Relaxed structures from a DFT study of interstitial H at the Si core of the Lomer edge dislocation in SiC (F-43m)

They can include metastable forms and reference structures, such as a clean host or a free molecule. Learned potentials proposed many of the starting structures, and made any amorphous part.

The defect in the dipole's cell (C280HSi280, charge +1), relaxed in r2SCAN:
561
Lattice="15.3561 -15.482 -1.5404 15.3562 15.482 1.5401 0 0 12.3218" pbc="T T T"
Si 15.312 -13.821 0
C 13.916 -12.655 0
C 16.97 -12.727 0
Si 15.747 -9.395 0
Si 18.829 -9.438 0
Si 12.736 -9.319 0
Si 9.728 -9.207 0
C 20.432 -8.351 0
C 14.277 -8.266 0
C 17.314 -8.305 0
C 8.188 -8.194 0
C 11.27 -8.207 0
Si 6.651 -5.16 0
Si 9.726 -5.16 0
Si 12.736 -5.071 0
Si 15.733 -4.989 0
Si 18.82 -4.946 0
Si 21.965 -4.876 0
Si 25.12 -4.877 0.001
C 8.188 -4.173 0
C 5.178 -4.056 0
C 11.197 -4.057 0
C 14.166 -3.907 0
C 17.215 -3.86 0
C 20.339 -3.79 0
C 26.746 -3.793 0.001
C 23.542 -3.692 0
Si 7.042 -1.036 0.001
Si 9.341 -1.038 0
Si 4.185 -0.675 0.001
Si 12.203 -0.678 0
Si 1.121 -0.588 0.004
Si 15.253 -0.584 0
Si 18.356 -0.515 0
Si 28.725 -0.521 0.001
Si 21.549 -0.364 0
Si 25.531 -0.367 0
C 15.066 -14.911 1.54
Si 14.072 -11.564 1.539
Si 17.123 -11.629 1.536
C 18.761 -10.561 1.541
C 15.665 -10.491 1.541
C 12.677 -10.375 1.541
Si 8.188 -7.182 1.54
Si 11.272 -7.185 1.54
Si 14.288 -7.195 1.54
Si 17.326 -7.191 1.54
Si 20.436 -7.198 1.539
Si 23.548 -7.199 1.536
C 6.641 -6.174 1.54
C 9.734 -6.174 1.54
C 12.778 -6.118 1.541
C 15.789 -6.084 1.541
C 18.868 -6.074 1.54
C 21.989 -6.033 1.539
Si 8.189 -3.172 1.54
Si 5.253 -3.015 1.54
Si 11.127 -3.016 1.54
Si 14.043 -2.822 1.54
Si 17.097 -2.758 1.54
Si 20.255 -2.665 1.54
Si 26.826 -2.669 1.54
Si 23.539 -2.537 1.54
C 6.772 -2.044 1.54
C 9.605 -2.046 1.54
C 3.931 -1.755 1.54
C 12.448 -1.759 1.54
C 15.466 -1.671 1.54
C 18.56 -1.612 1.54
C 28.527 -1.615 1.54
C 21.771 -1.48 1.54
C 25.314 -1.481 1.54
Si 6.244 1.44 1.54
Si 10.148 1.435 1.54
Si 3.053 1.601 1.54
Si 13.332 1.597 1.54
Si 16.42 1.661 1.54
Si 19.44 1.758 1.54
Si 27.646 1.757 1.54
Si 22.254 2.086 1.54
Si 24.831 2.085 1.54
C 8.186 2.411 1.54
C 4.783 2.657 1.54
C 11.598 2.656 1.54
C 14.765 2.757 1.54
C 17.817 2.83 1.54
C 20.701 3.048 1.54
C 26.386 3.047 1.54
C 23.544 3.322 1.54
Si 9.755 5.947 1.54
Si 6.624 5.951 1.54
Si 12.905 6.039 1.54
Si 15.986 6.084 1.54
Si 18.995 6.162 1.54
Si 22.003 6.275 1.54
C 8.189 7.114 1.54
C 11.299 7.128 1.54
C 14.419 7.177 1.541
C 17.456 7.218 1.54
C 20.462 7.275 1.54
Si 18.999 10.408 1.541
Si 12.905 10.528 1.542
Si 15.999 10.489 1.541
C 14.511 11.613 1.545
C 17.568 11.574 1.542
Si 15.302 -13.826 3.076
C 13.913 -12.655 3.081
C 16.965 -12.729 3.081
Si 15.749 -9.395 3.08
Si 18.833 -9.438 3.078
Si 12.737 -9.318 3.08
Si 9.729 -9.206 3.08
C 14.278 -8.266 3.081
C 17.317 -8.306 3.082
C 20.437 -8.349 3.079
C 8.188 -8.194 3.08
C 11.271 -8.207 3.081
Si 6.651 -5.16 3.081
Si 9.727 -5.16 3.081
Si 12.736 -5.071 3.081
Si 15.733 -4.989 3.081
Si 18.821 -4.946 3.08
Si 21.965 -4.877 3.079
Si 25.119 -4.879 3.079
C 8.188 -4.173 3.081
C 5.178 -4.056 3.08
C 11.198 -4.057 3.081
C 14.166 -3.907 3.081
C 17.216 -3.861 3.081
C 20.339 -3.79 3.08
C 26.745 -3.794 3.079
C 23.542 -3.692 3.08
Si 7.042 -1.036 3.08
Si 9.341 -1.038 3.081
Si 4.185 -0.675 3.08
Si 12.203 -0.678 3.08
Si 1.121 -0.588 3.077
Si 15.253 -0.584 3.081
Si 18.356 -0.515 3.081
Si 28.725 -0.521 3.079
Si 21.549 -0.364 3.08
Si 25.531 -0.367 3.08
C 5.901 0.382 3.082
C 10.482 0.378 3.08
C 2.803 0.515 3.083
C 13.58 0.515 3.08
C 16.667 0.576 3.081
C 19.762 0.673 3.081
C 27.325 0.671 3.08
C 22.724 1.069 3.081
C 24.361 1.068 3.08
Si 8.192 3.582 3.079
Si 4.911 3.767 3.078
Si 11.472 3.762 3.08
Si 14.611 3.85 3.08
Si 17.659 3.917 3.081
Si 20.609 4.1 3.08
Si 26.476 4.1 3.08
Si 23.543 4.287 3.08
C 6.6 4.789 3.081
C 9.781 4.784 3.08
C 12.974 4.922 3.08
C 16.069 4.993 3.081
C 19.055 5.108 3.08
C 22.014 5.27 3.08
C 25.074 5.27 3.08
Si 11.296 8.277 3.08
Si 14.407 8.287 3.08
Si 17.446 8.284 3.08
Si 20.461 8.295 3.08
C 9.745 9.45 3.079
C 12.863 9.403 3.08
C 15.945 9.398 3.08
C 18.955 9.364 3.08
Si 14.63 12.717 3.081
Si 17.694 12.659 3.08
C 16.268 13.808 3.081
C 15.037 -14.928 4.614
Si 14.071 -11.562 4.616
Si 17.132 -11.63 4.605
C 18.779 -10.568 4.626
C 15.672 -10.494 4.622
C 12.678 -10.375 4.621
Si 8.188 -7.182 4.621
Si 11.273 -7.186 4.621
Si 14.289 -7.195 4.621
Si 17.328 -7.191 4.621
Si 20.439 -7.198 4.619
Si 23.55 -7.198 4.618
C 6.641 -6.174 4.621
C 9.735 -6.175 4.621
C 12.779 -6.119 4.621
C 15.79 -6.084 4.621
C 18.869 -6.074 4.621
C 21.991 -6.033 4.62
Si 8.188 -3.171 4.622
Si 5.253 -3.017 4.62
Si 11.126 -3.015 4.621
Si 14.043 -2.822 4.621
Si 17.097 -2.758 4.621
Si 20.255 -2.665 4.621
Si 26.82 -2.673 4.619
Si 23.537 -2.538 4.62
C 6.77 -2.043 4.621
C 9.604 -2.045 4.622
C 3.931 -1.754 4.623
C 12.447 -1.758 4.621
C 15.466 -1.671 4.621
C 18.56 -1.612 4.621
C 28.517 -1.622 4.617
C 21.771 -1.48 4.621
C 25.31 -1.483 4.62
Si 6.247 1.441 4.621
Si 10.153 1.434 4.62
Si 3.042 1.604 4.614
Si 13.334 1.597 4.621
Si 16.421 1.661 4.621
Si 19.439 1.758 4.621
Si 27.641 1.755 4.62
Si 22.253 2.086 4.62
Si 24.829 2.085 4.621
C 8.191 2.414 4.621
C 4.788 2.661 4.632
C 11.601 2.657 4.621
C 14.766 2.757 4.621
C 17.817 2.83 4.621
C 20.701 3.049 4.621
C 26.385 3.047 4.621
C 23.543 3.322 4.621
Si 6.645 5.972 4.607
Si 9.761 5.951 4.617
Si 12.908 6.039 4.62
Si 15.987 6.084 4.621
Si 18.995 6.162 4.621
Si 22.003 6.275 4.62
C 8.2 7.125 4.614
C 11.303 7.13 4.62
C 14.42 7.177 4.62
C 17.456 7.218 4.62
C 20.462 7.276 4.621
Si 18.999 10.408 4.62
Si 12.905 10.527 4.618
Si 15.999 10.489 4.62
C 14.511 11.613 4.616
C 17.569 11.574 4.619
Si 1.057 -0.647 6.139
C 2.738 0.453 6.128
Si 4.987 3.832 6.119
C 6.644 4.828 6.142
C 16.248 13.786 6.145
Si 15.217 -13.864 6.161
C 16.932 -12.717 6.161
C 13.891 -12.648 6.161
Si 15.753 -9.395 6.161
Si 18.839 -9.437 6.161
Si 12.738 -9.318 6.161
Si 9.729 -9.207 6.161
C 14.28 -8.267 6.161
C 17.32 -8.307 6.161
C 20.441 -8.349 6.161
C 8.188 -8.194 6.161
C 11.272 -8.207 6.161
Si 6.65 -5.161 6.161
Si 9.726 -5.16 6.161
Si 12.736 -5.071 6.161
Si 15.733 -4.989 6.161
Si 18.821 -4.946 6.161
Si 21.965 -4.877 6.161
Si 25.118 -4.879 6.16
C 8.187 -4.173 6.161
C 5.177 -4.057 6.16
C 11.197 -4.057 6.161
C 14.166 -3.907 6.161
C 17.216 -3.861 6.161
C 20.339 -3.79 6.161
C 26.743 -3.794 6.16
C 23.541 -3.693 6.161
Si 7.037 -1.036 6.16
Si 9.341 -1.036 6.162
Si 4.181 -0.688 6.17
Si 12.204 -0.678 6.161
Si 15.254 -0.584 6.161
Si 18.356 -0.515 6.161
Si 28.699 -0.535 6.157
Si 21.547 -0.364 6.161
Si 25.522 -0.369 6.16
C 5.904 0.4 6.175
C 10.484 0.378 6.162
C 13.581 0.515 6.161
C 16.667 0.576 6.161
C 19.762 0.673 6.161
C 27.312 0.667 6.16
C 22.721 1.07 6.161
C 24.356 1.067 6.161
Si 8.219 3.591 6.152
Si 11.481 3.762 6.161
Si 14.614 3.85 6.161
Si 17.66 3.917 6.161
Si 20.609 4.101 6.161
Si 26.476 4.1 6.16
Si 23.543 4.288 6.161
C 9.793 4.788 6.16
C 12.978 4.923 6.161
C 16.07 4.993 6.161
C 19.055 5.109 6.161
C 22.014 5.271 6.161
C 25.074 5.27 6.161
Si 11.298 8.278 6.16
Si 14.407 8.287 6.16
Si 17.446 8.284 6.16
Si 20.46 8.295 6.161
C 9.745 9.45 6.16
C 12.863 9.404 6.16
C 15.944 9.399 6.16
C 18.954 9.364 6.16
Si 14.617 12.704 6.154
Si 17.69 12.652 6.158
C 15.038 -14.928 7.708
Si 14.071 -11.562 7.706
Si 17.132 -11.63 7.717
C 18.779 -10.568 7.696
C 15.672 -10.494 7.7
C 12.678 -10.375 7.701
Si 8.188 -7.182 7.701
Si 11.273 -7.186 7.701
Si 14.289 -7.196 7.701
Si 17.328 -7.191 7.701
Si 20.439 -7.198 7.702
Si 23.55 -7.198 7.704
C 6.641 -6.174 7.701
C 9.735 -6.175 7.701
C 12.779 -6.119 7.701
C 15.79 -6.084 7.701
C 18.869 -6.074 7.701
C 21.99 -6.033 7.702
Si 8.187 -3.172 7.701
Si 5.252 -3.021 7.701
Si 11.125 -3.015 7.701
Si 14.043 -2.822 7.701
Si 17.097 -2.758 7.701
Si 20.255 -2.665 7.701
Si 26.816 -2.675 7.701
Si 23.536 -2.538 7.701
C 6.768 -2.044 7.701
C 9.602 -2.045 7.701
C 3.923 -1.762 7.701
C 12.447 -1.758 7.701
C 15.466 -1.671 7.701
C 18.56 -1.612 7.701
C 28.512 -1.623 7.701
C 21.77 -1.48 7.701
C 25.307 -1.484 7.701
Si 2.607 1.331 7.701
Si 10.164 1.439 7.701
Si 6.403 1.45 7.701
Si 13.337 1.598 7.701
Si 16.421 1.661 7.701
Si 27.621 1.749 7.701
Si 19.439 1.758 7.701
Si 22.25 2.087 7.701
Si 24.824 2.084 7.701
H 4.232 2.157 7.702
C 8.242 2.403 7.701
C 11.61 2.658 7.701
C 5.125 2.837 7.701
C 14.769 2.757 7.701
C 17.817 2.83 7.701
C 20.699 3.05 7.701
C 26.378 3.049 7.701
C 23.54 3.323 7.701
Si 6.646 5.973 7.701
Si 9.764 5.952 7.701
Si 12.909 6.04 7.701
Si 15.987 6.084 7.701
Si 18.995 6.162 7.701
Si 22.003 6.275 7.701
C 8.202 7.124 7.701
C 11.305 7.131 7.701
C 14.421 7.178 7.701
C 17.456 7.218 7.701
C 20.462 7.276 7.701
Si 18.998 10.407 7.7
Si 12.903 10.526 7.7
Si 15.996 10.487 7.7
C 14.508 11.612 7.698
C 17.565 11.573 7.7
Si 15.302 -13.826 9.246
C 13.913 -12.655 9.241
C 16.965 -12.729 9.241
Si 15.749 -9.395 9.242
Si 18.833 -9.438 9.244
Si 12.737 -9.318 9.242
Si 9.728 -9.207 9.242
C 14.278 -8.266 9.241
C 17.317 -8.306 9.24
C 20.437 -8.349 9.243
C 8.188 -8.194 9.242
C 11.271 -8.207 9.241
Si 6.65 -5.161 9.242
Si 9.726 -5.16 9.241
Si 12.736 -5.071 9.241
Si 15.733 -4.989 9.241
Si 18.821 -4.946 9.242
Si 21.965 -4.877 9.242
Si 25.117 -4.879 9.243
C 8.187 -4.173 9.241
C 5.177 -4.057 9.242
C 11.197 -4.057 9.241
C 14.165 -3.907 9.241
C 17.216 -3.861 9.241
C 20.339 -3.79 9.242
C 26.742 -3.794 9.243
C 23.541 -3.692 9.242
Si 7.037 -1.036 9.242
Si 9.341 -1.036 9.241
Si 4.182 -0.688 9.233
Si 12.204 -0.678 9.242
Si 15.253 -0.584 9.242
Si 18.356 -0.515 9.241
Si 28.699 -0.534 9.245
Si 21.547 -0.364 9.241
Si 25.522 -0.369 9.242
C 5.904 0.4 9.227
C 10.484 0.378 9.241
C 13.581 0.515 9.242
C 16.667 0.576 9.242
C 19.761 0.673 9.241
C 27.312 0.667 9.242
C 22.721 1.07 9.241
C 24.356 1.067 9.242
Si 11.481 3.762 9.242
Si 14.614 3.85 9.242
Si 17.66 3.918 9.242
Si 20.609 4.101 9.242
Si 26.476 4.1 9.242
Si 23.542 4.288 9.242
C 9.793 4.788 9.242
C 12.978 4.923 9.242
C 16.07 4.993 9.242
C 19.055 5.109 9.242
C 22.013 5.271 9.242
C 25.074 5.27 9.242
Si 11.297 8.278 9.242
Si 14.406 8.287 9.242
Si 17.445 8.284 9.242
Si 20.46 8.295 9.242
C 9.745 9.45 9.242
C 12.863 9.404 9.242
C 15.943 9.399 9.242
C 18.954 9.365 9.241
Si 17.683 12.646 9.241
Si 14.61 12.7 9.242
C 16.242 13.785 9.242
Si 1.057 -0.647 9.263
C 2.738 0.453 9.275
Si 8.219 3.591 9.25
Si 4.988 3.832 9.284
C 6.644 4.828 9.261
C 15.066 -14.911 10.782
Si 14.072 -11.564 10.783
Si 17.123 -11.629 10.785
C 18.761 -10.561 10.781
C 15.665 -10.491 10.781
C 12.677 -10.375 10.781
Si 8.188 -7.182 10.782
Si 11.272 -7.186 10.782
Si 14.288 -7.196 10.782
Si 17.326 -7.191 10.782
Si 20.436 -7.198 10.783
Si 23.548 -7.199 10.786
C 6.641 -6.174 10.782
C 9.734 -6.175 10.782
C 12.778 -6.118 10.781
C 15.789 -6.084 10.781
C 18.867 -6.074 10.782
C 21.989 -6.033 10.783
Si 8.188 -3.171 10.781
Si 5.253 -3.017 10.783
Si 11.126 -3.015 10.781
Si 14.043 -2.822 10.782
Si 17.097 -2.758 10.782
Si 20.255 -2.665 10.782
Si 26.82 -2.672 10.784
Si 23.537 -2.537 10.782
C 6.77 -2.043 10.781
C 9.604 -2.045 10.78
C 3.931 -1.754 10.78
C 12.448 -1.759 10.782
C 15.466 -1.671 10.782
C 18.56 -1.612 10.782
C 28.517 -1.622 10.785
C 21.77 -1.48 10.782
C 25.31 -1.483 10.782
Si 6.247 1.441 10.781
Si 10.153 1.434 10.782
Si 3.042 1.604 10.789
Si 13.334 1.597 10.782
Si 16.421 1.661 10.782
Si 19.439 1.758 10.782
Si 27.641 1.755 10.783
Si 22.253 2.086 10.782
Si 24.829 2.085 10.782
C 8.191 2.415 10.782
C 4.788 2.661 10.771
C 11.601 2.657 10.782
C 14.766 2.757 10.782
C 17.817 2.83 10.782
C 20.7 3.049 10.782
C 26.385 3.047 10.781
C 23.543 3.322 10.782
Si 6.645 5.972 10.795
Si 9.761 5.951 10.785
Si 12.908 6.04 10.783
Si 15.986 6.084 10.782
Si 18.995 6.162 10.782
Si 22.003 6.275 10.782
C 8.2 7.125 10.789
C 11.303 7.13 10.783
C 14.42 7.178 10.782
C 17.456 7.218 10.782
C 20.461 7.276 10.782
Si 18.998 10.407 10.782
Si 12.902 10.526 10.783
Si 15.996 10.487 10.783
C 14.507 11.612 10.785
C 17.565 11.573 10.783
C 5.901 0.382 12.32
C 10.482 0.378 12.322
C 2.803 0.515 12.32
C 13.58 0.515 12.322
C 16.667 0.576 12.322
C 19.762 0.673 12.322
C 27.325 0.671 12.322
C 22.724 1.069 12.322
C 24.361 1.068 12.322
Si 8.192 3.582 12.324
Si 4.911 3.767 12.325
Si 11.472 3.762 12.322
Si 14.611 3.85 12.322
Si 17.659 3.917 12.322
Si 20.609 4.1 12.322
Si 26.476 4.1 12.322
Si 23.543 4.288 12.322
C 6.6 4.789 12.322
C 9.781 4.785 12.322
C 12.973 4.922 12.322
C 16.069 4.993 12.322
C 19.055 5.108 12.322
C 22.014 5.27 12.322
C 25.074 5.27 12.322
Si 11.296 8.278 12.324
Si 14.406 8.287 12.323
Si 17.445 8.284 12.322
Si 20.46 8.295 12.322
C 9.744 9.45 12.325
C 12.862 9.404 12.324
C 15.944 9.398 12.323
C 18.954 9.364 12.323
Si 14.617 12.705 12.329
Si 17.69 12.652 12.325
C 16.249 13.786 12.338
